Relaxed crystal structures

TiGe64 (P-43m), relaxed in r2SCAN:
{"group": "P-43m", "cell": {"a": 11.396}, "sites": [["Ti", "1a", 0, 0, 0], ["Ge", "4e", 0.1305, 0.1305, 0.1305], ["Ge", "4e", 0.2542, 0.2542, 0.2542], ["Ge", "4e", 0.6249, 0.6249, 0.6249], ["Ge", "4e", 0.7497, 0.7497, 0.7497], ["Ge", "6f", 0.2545, 0, 0], ["Ge", "6g", 0.2502, 0.5, 0.5], ["Ge", "12h", 0.2499, 0.5, 0], ["Ge", "12i", 0.1259, 0.1259, 0.6244], ["Ge", "12i", 0.376, 0.376, 0.124]]}
